Relaxed surfaces of Hf3In2P2 (R-3m)

Miller indices refer to the conventional cell with roughly a = 3.6 Å, c = 39.2 Å. A slab's termination, or an adsorbate's site, needn't be the most stable one. Unless it was free, the lattice is the bulk crystal's, which may come from another functional.

A (0001) slab (3 Hf, 2 In and 2 P atoms), relaxed in r2SCAN with the first 3 atoms held:
7
Lattice="3.6028 0 0 -1.8014 3.1201 0 0 0 25.6122" pbc="T T F"
P 1.801 1.04 11.257
Hf 0 0 12.806
P 0 2.08 14.355
In 0 0 7.549
Hf 0 2.08 9.801
Hf 1.801 1.04 15.811
In 0 0 18.063

A (10-17) slab (12 Hf, 8 In and 8 P atoms), relaxed in r2SCAN:
28
Lattice="3.6028 0 0 -1.8014 14.958 0 0 0 23.9452" pbc="T T F"
P 0 7.201 7.32
P 0 10.924 7.772
Hf 1.801 5.509 7.897
Hf 1.801 8.977 7.894
In 0 3.046 8.348
In 1.801 0.274 8.385
Hf 1.801 12.58 8.432
Hf 0 6.887 10.013
P 1.801 8.632 10.331
Hf 0 10.46 10.521
In 1.801 4.43 10.744
In 0 1.447 10.889
P 1.801 12.248 10.873
Hf 0 13.949 11.175
Hf 1.801 8.375 12.77
In 0 5.918 13.056
P 0 10.075 13.072
In 1.801 2.935 13.201
Hf 1.801 11.863 13.424
P 0 13.691 13.614
Hf 0 0.478 13.932
Hf 0 9.743 15.513
In 0 4.319 15.598
In 1.801 7.091 15.56
Hf 1.801 1.857 16.048
Hf 0 13.346 16.051
P 1.801 11.399 16.173
P 0 0.164 16.625

A (10-14) slab (12 Hf, 8 In and 8 P atoms), relaxed in r2SCAN with the first 10 atoms held:
28
Lattice="3.6028 0 0 0 13.713 0 0 0 26.6458" pbc="T T F"
P 1.801 10.029 11.315
Hf 0 11.82 11.836
P 1.801 13.611 12.358
Hf 0 1.543 12.925
In 1.801 4.109 13.2
In 0 6.764 13.446
Hf 1.801 9.33 13.721
P 0 10.975 14.288
Hf 1.801 12.767 14.809
P 0 0.845 15.331
P 0 9.23 8.027
Hf 1.801 7.498 8.281
In 0 5.138 8.531
Hf 1.801 10.815 8.971
P 0 12.683 9.131
Hf 1.801 0.467 9.989
In 0 2.955 10.304
Hf 0 8.394 10.631
In 1.801 5.913 10.955
In 0 4.96 15.691
Hf 1.801 2.48 16.014
In 1.801 7.918 16.342
Hf 0 10.406 16.657
P 1.801 11.903 17.514
Hf 0 0.058 17.675
In 1.801 5.735 18.115
Hf 0 3.375 18.365
P 1.801 1.643 18.619

A (1 0 -1 10) slab (15 Hf, 10 In and 10 P atoms), relaxed in r2SCAN:
35
Lattice="3.6028 0 0 0 16.7005 0 0 0 26.4912" pbc="T T F"
In 0 4.248 7.791
P 0 0.059 7.932
P 0 13.043 8.13
Hf 1.801 1.827 8.197
Hf 1.801 14.888 8.407
Hf 1.801 11.467 8.965
In 0 9.113 9.805
In 1.801 6.299 10.085
Hf 0 0.112 10.698
P 1.801 1.964 10.665
Hf 0 3.745 10.715
Hf 0 13.192 10.83
P 1.801 14.975 10.877
In 1.801 10.882 11.933
In 0 7.924 12.528
Hf 1.801 5.515 13.136
Hf 1.801 1.943 13.246
P 0 3.781 13.212
P 0 0.105 13.279
Hf 1.801 15.071 13.356
In 0 12.663 13.963
In 1.801 9.705 14.558
P 1.801 5.612 15.614
Hf 0 7.395 15.661
Hf 0 0.141 15.777
P 1.801 1.922 15.827
Hf 0 3.775 15.793
In 1.801 14.288 16.407
In 0 11.474 16.686
Hf 1.801 9.12 17.526
Hf 1.801 5.699 18.084
Hf 1.801 2.059 18.294
P 0 7.544 18.361
P 0 3.827 18.559
In 0 16.339 18.7
